Relaxed structures: Fm-3m Ag(111) on P4/nmm Ta2Se(001)

5 cells of Ag(111) on 3 of Ta2Se(001), with [1-21] along [110]; the film is strained by −1.1% and −4.8% in the plane and +2.5% along its normal. The learned potential PET-MAD placed the film on the substrate, for up to three pairs of terminations. DFT then relaxed up to 6 Å on each side of the interface, with the rest of the substrate held and the rest of the film rigid, and the same atoms of each slab alone.

The interface (Ag25Se12Ta24), relaxed in r2SCAN+rVV10:
61
Lattice="3.3664 3.3664 0 -6.7328 3.3664 0 0 0 43.2" pbc="T T F"
Se -3.369 1.685 6.838
Se -0.003 1.685 6.838
Se -3.369 5.052 6.838
Ta -5.053 3.363 8.047
Ta -1.686 3.363 8.047
Ta 1.68 3.363 8.047
Ta -3.365 1.684 9.649
Ta 0.001 1.684 9.649
Ta -3.365 5.05 9.649
Ta -5.05 3.366 11.168
Ta -1.683 3.366 11.168
Ta 1.683 3.366 11.168
Ta -3.366 1.683 12.796
Ta 0 1.683 12.796
Ta -3.366 5.05 12.796
Se -5.05 3.366 14.008
Se -1.683 3.366 14.008
Se 1.683 3.366 14.008
Se -3.366 1.683 16.785
Se 0 1.683 16.785
Se -3.366 5.05 16.785
Ta -5.05 3.366 17.998
Ta -1.683 3.366 17.998
Ta 1.683 3.366 17.998
Ta -3.366 1.683 19.625
Ta 0 1.683 19.625
Ta -3.366 5.05 19.625
Ta -5.049 3.367 21.143
Ta -1.683 3.366 21.136
Ta 1.683 3.367 21.136
Ta -3.369 1.685 22.77
Ta 0.003 1.683 22.771
Ta -3.366 5.051 22.774
Se -5.049 3.367 24.026
Se -1.681 3.367 24.003
Se 1.682 3.369 24.005
Ag 0.678 1.075 26.833
Ag -4.032 2.419 26.833
Ag -1.341 3.094 26.837
Ag 1.354 3.765 26.837
Ag -3.36 5.113 26.841
Ag -0.836 1.58 29.245
Ag -0.162 4.274 29.244
Ag 1.857 2.253 29.254
Ag -5.547 2.928 29.255
Ag -2.854 3.601 29.253
Ag -2.345 2.123 31.65
Ag 0.348 2.796 31.65
Ag 3.041 3.47 31.65
Ag -4.365 4.143 31.65
Ag -1.672 4.816 31.65
Ag 0.826 1.254 34.05
Ag -3.887 2.601 34.05
Ag -1.194 3.274 34.05
Ag 1.499 3.948 34.05
Ag -3.214 5.294 34.05
Ag -0.726 1.727 36.482
Ag 1.967 2.4 36.482
Ag -5.439 3.073 36.482
Ag -2.746 3.747 36.482
Ag -0.053 4.42 36.482

The strained slab of Fm-3m Ag(111) alone (Ag25), relaxed in r2SCAN+rVV10:
25
Lattice="3.3664 3.3664 0 -6.7328 3.3664 0 0 0 23.04" pbc="T T F"
Ag 0.699 1.104 6.69
Ag -4.012 2.451 6.689
Ag -1.319 3.124 6.69
Ag 1.373 3.796 6.688
Ag -3.338 5.143 6.688
Ag -0.847 1.577 9.118
Ag 1.844 2.251 9.116
Ag -5.559 2.922 9.118
Ag -2.869 3.598 9.117
Ag -0.174 4.27 9.117
Ag -2.386 2.064 11.519
Ag 0.307 2.737 11.519
Ag 3 3.411 11.519
Ag -4.406 4.084 11.519
Ag -1.713 4.757 11.519
Ag 0.785 1.195 13.919
Ag -3.928 2.542 13.919
Ag -1.235 3.215 13.919
Ag 1.458 3.889 13.919
Ag -3.255 5.235 13.919
Ag -0.767 1.668 16.352
Ag 1.926 2.341 16.352
Ag -5.48 3.014 16.352
Ag -2.787 3.688 16.352
Ag -0.094 4.361 16.352
